Relaxed structures: amorphous Ge18Si15As11Se56

A learned potential made each cell by melting and quenching, and set its density. DFT then relaxed only the atoms.

A cell of the glass (As8Ge14Se44Si12), relaxed in r2SCAN-D3:
78
Lattice="13.2963 0 0 0 13.2963 0 0 0 13.2963" pbc="T T T"
Si 5.097 1.044 0.255
Se 8.936 4.653 0.467
Se 12.079 12.767 0.636
Se 3.384 9.281 0.716
Se 5.658 6.594 0.782
Ge 1.162 12.045 0.914
Se 13.022 7.723 1.01
Ge 3.142 2.261 1.077
As 8.027 12.025 1.135
Se 12.302 3.539 1.666
Si 7.303 5.497 1.852
Se 6.34 0.197 1.987
Ge 1.541 8.759 2.035
Ge 12.543 1.247 2.131
As 9.969 3.634 2.4
Se 3.059 4.209 2.408
Ge 4.913 8.321 2.436
Se 1.649 0.807 2.465
Se 6.662 3.451 2.766
Se 0.582 10.71 3.174
Se 8.321 6.887 3.349
As 10.441 5.765 3.569
Se 2.486 7.325 3.727
Se 11.27 0.367 3.894
Si 4.768 3.929 3.944
Se 4.226 11.606 4.024
Si 2.272 10.899 4.811
Se 5.047 5.812 5.182
Ge 5.812 10.267 5.522
Se 4.209 2.458 5.612
Si 2.455 8.761 5.577
Si 11.118 1.833 5.68
As 12.505 3.745 5.734
Se 9.037 2.713 5.803
As 10.243 4.834 5.863
Se 1.548 12.066 6.616
Se 9.441 10.515 6.688
Se 0.568 8.405 6.802
Si 4.491 4.365 6.887
Se 4.269 8.788 6.854
Se 7.689 7.313 7.05
Se 11.606 0.296 7.299
Se 6.001 12.044 7.423
Si 0.951 10.333 8.041
Se 2.722 5.124 8.054
Si 9.162 8.709 8.084
Se 12.417 3.844 8.17
Se 6.319 3.887 8.204
Si 7.964 11.426 8.215
Se 11.025 7.44 8.463
Si 12.662 1.669 8.79
Ge 7.029 6.054 8.96
Se 1.486 1.009 9.169
Se 12.32 10.803 9.191
Se 8.735 0.166 9.255
Se 2.363 10.04 9.799
Se 8.238 9.819 9.855
Se 5.339 7.166 10.111
Ge 3.838 5.281 10.259
As 0.506 6.845 10.418
Ge 4.095 2.728 10.513
Se 8.667 5.241 10.491
Si 10.508 6.594 10.545
Se 11.756 1.513 10.94
Ge 10.584 12.522 10.984
Ge 7.15 0.352 11.156
Se 12.173 5.166 11.161
Ge 0.487 10.871 11.196
As 5.748 11.55 11.31
Ge 0.874 0.583 11.527
Se 2.354 6.4 11.81
As 6.186 2.471 12
Ge 12.906 8.579 12.015
Se 10.486 8.292 12.054
Se 2.178 2.873 12.313
Se 3.953 12.688 12.4
Se 8.934 0.317 12.811
Se 6.942 10.431 13.073

A cell of the glass (As10Ge15Se46Si12), relaxed in r2SCAN-D3:
83
Lattice="13.5668 0 0 0 13.5668 0 0 0 13.5668" pbc="T T T"
As 11.473 2.8 0.089
Se 11.591 12.201 0.112
Ge 7.05 4.606 0.177
Si 0.241 11.763 0.368
Se 3.969 9.936 0.503
Se 8.008 2.211 0.739
Se 4.021 3.276 0.743
Se 7.3 9.15 0.667
Si 9.151 7.867 0.903
Si 3.245 5.352 1.406
Se 9 5.678 1.437
Ge 1.928 9.039 1.493
Ge 6.385 0.237 1.703
Ge 3.089 12.788 1.759
Se 11.921 1.512 2.091
Se 4.902 6.72 2.086
Se 8.614 12.655 2.156
Se 10.345 9.004 2.5
Ge 8.314 10.344 2.458
Se 0.979 11.481 2.515
Si 3.275 2.93 2.873
Se 1.822 4.717 3.071
Se 2.153 1.06 3.212
Se 11.983 5.223 3.346
Si 11.736 3.024 3.753
Se 5.196 11.055 4.039
Ge 5.692 5.831 4.262
Se 4.999 3.358 4.404
Se 9.46 2.93 4.498
Ge 9.852 5.555 4.558
As 7.238 9.881 4.602
As 5.974 13.055 5.148
Se 13.072 2.154 5.308
As 8.268 12.024 5.44
Se 3.527 6.723 5.555
As 2.134 10.166 6.03
Se 2.369 12.559 6.056
Ge 3.111 4.216 6.174
Ge 13.532 4.256 6.451
Se 11.889 11.815 6.739
Si 9.613 3.213 6.849
Se 10.975 5.009 7.009
As 10.243 8.497 7.081
Ge 4.494 12.842 7.135
Se 12.57 8.041 7.236
Ge 0.004 10.24 7.337
Se 7.475 3.693 7.39
Se 6.446 7.733 7.467
Si 4.346 6.779 7.704
Se 8.26 11.604 7.836
Se 10.389 1.394 7.96
Si 10.336 10.723 8.007
Se 4.456 1.389 8.145
Si 2.815 10.026 8.334
Se 0.665 2.848 8.413
Se 4.257 4.652 8.351
Ge 6.963 1.5 8.522
Se 4.785 11.067 8.713
Se 2.927 7.882 9.123
Se 9.614 7.297 9.227
Ge 12.168 2.271 9.299
Se 0.984 10.835 9.443
Si 7.282 7.677 9.563
Se 11.024 10.663 10.208
Se 12.806 0.395 10.603
Se 11.374 4.067 10.661
Se 7.42 9.665 10.705
Se 6.407 2.638 10.897
Si 9.601 9.031 10.854
Se 6.389 6.265 11.102
As 0.118 4.593 11.236
Se 9.22 0.23 11.286
As 7.997 4.478 11.285
Ge 2.738 10.733 12.141
Ge 11.298 0.657 12.402
Si 7.436 1.12 12.381
Se 10.405 7.721 12.512
Se 5.908 13.125 12.88
Se 0.483 9.683 12.978
Se 1.814 13.136 13.03
As 0.354 3.156 13.238
Se 2.174 6.394 13.235
As 13.457 5.551 13.513

A cell of the glass (As8Ge14Se44Si12), relaxed in r2SCAN-D3:
78
Lattice="13.2963 0 0 0 13.2963 0 0 0 13.2963" pbc="T T T"
Si 3.142 7.798 0.076
Si 7.698 13.184 0.425
Se 10.689 1.521 0.698
Ge 0.052 5.511 0.659
Se 10.847 5.8 0.875
Ge 10.676 8.222 0.86
As 0.94 10.526 0.853
Se 5.44 12.983 0.882
Se 4.823 6.574 1.035
Ge 10.959 12.435 1.04
Se 8.439 1.887 1.269
As 1.336 8.195 1.7
Se 8.808 11.651 1.72
Ge 2.915 2.744 2.26
Se 5.268 2.967 2.509
Se 12.687 11.524 2.468
Se 6.452 9.472 2.836
Ge 4.904 7.687 3.111
Se 10.141 8.71 3.123
Ge 10.227 6.127 3.644
Si 2.722 8.633 3.624
Se 2.914 10.915 3.731
Se 2.335 4.496 3.775
Si 4.565 4.229 4.289
Ge 12.598 8.703 4.272
Se 5.973 12.996 4.337
Ge 5.201 10.736 4.397
Se 5.778 6.096 4.709
Se 12.371 6.265 4.664
Se 8.662 1.393 4.979
As 3.828 0.866 5.259
Se 11.996 12.957 5.406
Se 2.075 7.737 5.611
Se 8.825 10.829 5.603
Se 11.659 3.219 6.026
Se 4.812 2.893 6.144
Si 10.534 1.224 6.176
Ge 7.589 12.882 6.348
Se 5.378 9.601 6.413
Si 10.855 11.261 6.492
Se 12.001 9.337 6.622
Ge 3.046 9.554 7.027
Se 3.557 13.198 7.343
Se 8.471 4.18 7.443
Ge 1.557 11.654 7.37
Si 10.727 3.893 7.985
As 9.747 0.715 8.45
As 11.424 6.053 8.634
Se 10.845 11.905 8.708
Se 6.337 1.46 8.973
Se 3.443 8.295 9.061
Se 5.286 5.049 9.22
Si 7.569 5.27 9.216
Se 7.865 7.557 9.23
Se 0.285 5.304 9.42
Se 11.188 2.333 9.582
Se 5.715 11.037 9.674
Se 1.902 11.604 9.883
Se 2.76 2.466 9.993
Si 5.035 2.946 10.088
Si 3.629 10.201 10.27
Si 6.111 13.095 10.573
Se 12.849 8.627 10.793
As 10.735 5.423 10.97
Ge 9.064 7.149 11.22
Se 8.397 4.549 11.255
Se 8.191 12.862 11.523
Ge 0.31 6.465 11.558
Se 2.723 6.297 11.72
As 2.476 0.958 11.881
Se 11.404 11.684 12.143
Si 4.841 0.768 12.271
Se 5.603 2.943 12.297
Se 3.939 9.814 12.551
Se 13.288 3.188 12.933
Ge 12.354 9.639 12.862
Se 8.586 8.594 12.954
As 2.306 3.114 13.099

A cell of the glass (As8Ge14Se44Si12), relaxed in r2SCAN-D3:
78
Lattice="13.2963 0 0 0 13.2963 0 0 0 13.2963" pbc="T T T"
Se 7.051 5.404 0.016
Se 2.674 0.161 0.56
Ge 0.45 0.789 0.909
Si 11.074 2.834 0.998
Se 3.544 4.009 0.962
Si 7.733 10.907 1.043
Se 11.221 8.97 1.107
Se 5.611 11.722 1.062
Se 10.229 4.948 1.482
Se 1.28 10.073 1.641
Se 7.728 8.678 1.774
Ge 0.018 7.738 1.991
Ge 12.234 11.11 2.247
Se 9.02 12.405 2.276
Se 6.761 2.415 2.45
Ge 7.464 4.76 2.581
Si 4.621 3.075 2.805
Se 11.145 1.884 3.071
As 0.966 4.479 3.146
Se 3.454 7.706 3.187
As 13.262 0.73 3.271
Se 3.525 1.31 3.596
Si 2.142 9.525 3.679
Si 8.123 8.921 4.019
Si 2.665 5.768 4.19
Se 4.753 4.739 4.401
Si 8.936 11.568 4.417
Se 11.447 6.644 4.538
Se 10.215 9.667 4.546
Se 3.398 11.237 4.496
Ge 1.494 2.368 4.59
Se 6.886 10.679 4.846
Si 13.197 5.236 5.133
Se 7.611 6.989 5.067
Se 0.469 9.437 5.209
As 9.58 5.589 5.668
Se 9.746 13.097 5.877
Se 1.71 6.169 6.224
Si 1.885 10.963 6.17
Se 12.18 3.686 6.507
Se 0.859 12.875 6.857
Se 6.155 13.23 7.159
As 7.178 2.097 7.548
Ge 8.36 12.583 7.785
As 9.508 6.761 7.936
Se 3.329 2.854 8.129
Se 11.818 7.375 8.137
Se 2.758 10.172 8.106
Ge 12.125 5.041 8.493
Se 8.767 10.456 8.713
Si 1.41 11.882 8.84
Se 8.793 1.202 9.118
Ge 5.505 2.984 9.129
As 9.776 4.618 9.235
Se 5.958 5.304 9.177
Se 0.839 5.489 9.661
Se 12.742 11.162 9.737
Se 2.504 0.021 10.187
As 2.335 3.694 10.155
Se 5.694 11.726 10.425
Ge 4.077 5.501 10.633
Si 7.507 10.411 10.675
Se 3.384 7.696 10.795
Se 7.148 8.23 11.001
Se 10.173 5.711 11.326
Se 5.595 2.135 11.402
Ge 0.242 10.779 11.961
Ge 2.522 11.873 12.097
As 12.237 8.587 12.238
Ge 4.712 10.663 12.344
Se 8.901 11.195 12.37
Ge 5.076 4.197 12.468
Ge 5.134 8.168 12.523
Se 9.365 2.174 12.843
Si 9.093 4.425 12.84
Se 0.419 6.914 13.036
Se 13.052 2.844 13.18
Se 12.216 12.392 13.283

A cell of the glass (As10Ge15Se46Si12), relaxed in r2SCAN-D3:
83
Lattice="13.5668 0 0 0 13.5668 0 0 0 13.5668" pbc="T T T"
Ge 8.596 0.032 0.069
Se 3.142 0.289 0.162
Se 2.227 3.729 0.345
Se 4.393 10.432 0.346
Se 11.672 8.587 0.433
As 8.256 11.287 0.745
As 6.495 7.025 0.933
Se 2.7 7.365 1.09
Si 2.202 1.765 1.588
As 12.06 6.659 1.809
As 4.653 8.558 1.848
Se 5.609 4.949 1.877
Se 10.317 11.523 1.905
Se 9.044 1.462 2.012
Se 0.075 1.116 2.111
Ge 3.239 5.295 2.058
As 9.718 5.628 2.067
As 8.481 7.78 2.272
Se 5.887 13.276 2.47
Se 2.554 12.135 3.332
Se 3.42 2.26 3.476
Si 7.686 0.614 3.602
Se 13.252 4.437 3.724
Se 12.114 8 3.836
Si 4.149 0.117 3.877
Si 0.776 13.428 3.921
Ge 1.876 5.349 4.204
As 9.781 5.128 4.536
Se 12.595 12.111 4.497
Ge 8.197 7.036 4.62
Se 2.156 7.689 4.646
Se 5.91 6.313 4.842
Se 8.186 12.127 4.815
Si 12.019 5.993 4.928
Se 7.372 2.278 5.112
Se 4.878 10.14 5.136
Se 10.939 1.767 5.325
Se 1.005 1.218 5.746
Si 12.515 0.288 6.02
Si 6.076 11.825 5.997
Se 4.698 0.068 6.077
Se 2.965 4.567 6.189
Ge 5.777 8.174 6.244
Se 8.104 8.558 6.511
Si 2.54 6.784 6.72
Ge 9.047 1.658 6.752
Si 12.603 5.864 7.225
Ge 8.85 12.78 7.171
Se 0.765 11.006 7.65
Se 5.476 3.898 7.68
Se 12.868 3.725 7.995
Se 4.181 7.786 7.979
Ge 12.575 12.569 8.024
Se 0.72 7.198 8.054
Se 6.906 11.756 8.115
Se 10.642 6.495 8.195
Se 10.478 11.459 8.306
Se 9.008 2.78 8.755
Ge 10.888 4.328 9.264
Ge 4.807 3.869 9.802
Si 1.314 11.496 9.825
Se 0.198 0.006 9.942
Se 3.556 11.592 10.321
Se 3.678 1.842 10.451
Se 12.061 9.107 10.478
Se 3.195 5.472 10.565
Se 5.708 8.327 11.051
As 6.623 4.544 11.36
Si 0.319 10.133 11.417
Se 1.786 8.399 11.572
Se 9.452 6.663 11.696
Ge 3.818 9.62 11.723
Ge 10.576 4.445 11.869
Se 7.094 1.004 11.999
Se 12.819 5.588 12.022
Si 11.545 7.444 12.034
As 4.896 6.239 12.089
Se 10.565 0.039 12.157
Ge 13.094 0.173 12.592
Ge 4.072 2.225 12.697
Ge 10.498 11.045 13.074
As 6.377 2.953 13.244
Se 0.184 11.439 13.276

A cell of the glass (As8Ge14Se44Si12), relaxed in r2SCAN-D3:
78
Lattice="13.2963 0 0 0 13.2963 0 0 0 13.2963" pbc="T T T"
Se 6.957 2.242 0.414
Se 1.299 3.169 0.41
As 8.054 11.997 0.956
Ge 4.676 1.59 1.066
Se 4.3 5.326 1.269
Ge 10.141 5.095 1.436
As 11.137 0.526 1.458
Se 10.027 7.616 1.737
Se 7.703 5.005 2.15
Se 0.118 6.325 2.309
As 8.762 0.593 2.475
Si 0.958 4.296 2.518
Se 6.65 8.754 2.508
Si 8.184 7.036 2.93
Se 1.365 12.203 2.866
Se 4.87 0.18 3.108
Se 2.943 8.579 3.177
Se 11.626 10.179 3.156
Ge 12.184 12.474 3.212
Se 12.72 2.926 3.421
Ge 11.645 5.2 3.768
As 2.725 0.781 3.929
Se 2.663 4.346 4.1
Si 5.044 8.653 4.133
Ge 1.803 10.259 4.397
Se 8.68 12.415 4.416
Se 9.682 2.79 4.85
As 12.851 9.339 5.017
Se 8.788 7.117 5.159
Se 4.943 6.671 5.25
Se 5.417 10.526 5.357
Se 12.062 0.032 5.537
Si 9.72 0.66 5.682
Si 1.232 4.503 5.941
Se 12.756 5.828 5.942
Si 6.968 6.307 6.226
Se 2.86 13.227 6.186
As 3.234 10.887 6.3
Se 6.654 3.979 6.45
Ge 12.045 11.067 6.623
Se 0.855 2.427 6.866
Si 8.805 3.219 6.921
Se 9.916 10.788 7.444
Se 2.387 5.427 7.735
Se 8.905 1.065 7.767
Se 10.04 4.748 8.039
Se 7.028 7.247 8.293
Se 0.142 11.441 8.496
Si 1.914 3.379 8.662
Se 12.076 8.05 8.684
Ge 5.1 4.449 8.932
Ge 1.019 8.91 8.874
Se 3.827 2.388 9.363
Ge 8.244 5.514 9.409
Ge 11.304 10.193 9.587
Se 4.264 10.31 9.67
Se 0.167 3.148 10.174
Se 7.031 3.776 10.377
Se 6.191 13.184 10.921
Se 9.355 6.796 11.081
Se 2.526 5.759 11.254
Si 2.726 10.783 11.346
Se 0.97 9.448 11.421
Si 5.535 9.6 11.418
Se 2.301 13.002 11.492
Se 5.373 7.345 11.58
Se 7.734 9.923 11.613
Se 9.74 0.556 11.705
Si 0.703 4.578 11.865
As 10.329 4.842 12.158
Se 12.391 6.09 12.239
Ge 4.454 13.098 12.548
Si 7.646 0.369 12.611
Ge 3.789 3.695 12.872
Ge 7.617 7.654 12.879
Se 4.242 10.563 13.18
As 10.325 12.013 13.202
Ge 3.352 7.145 13.256
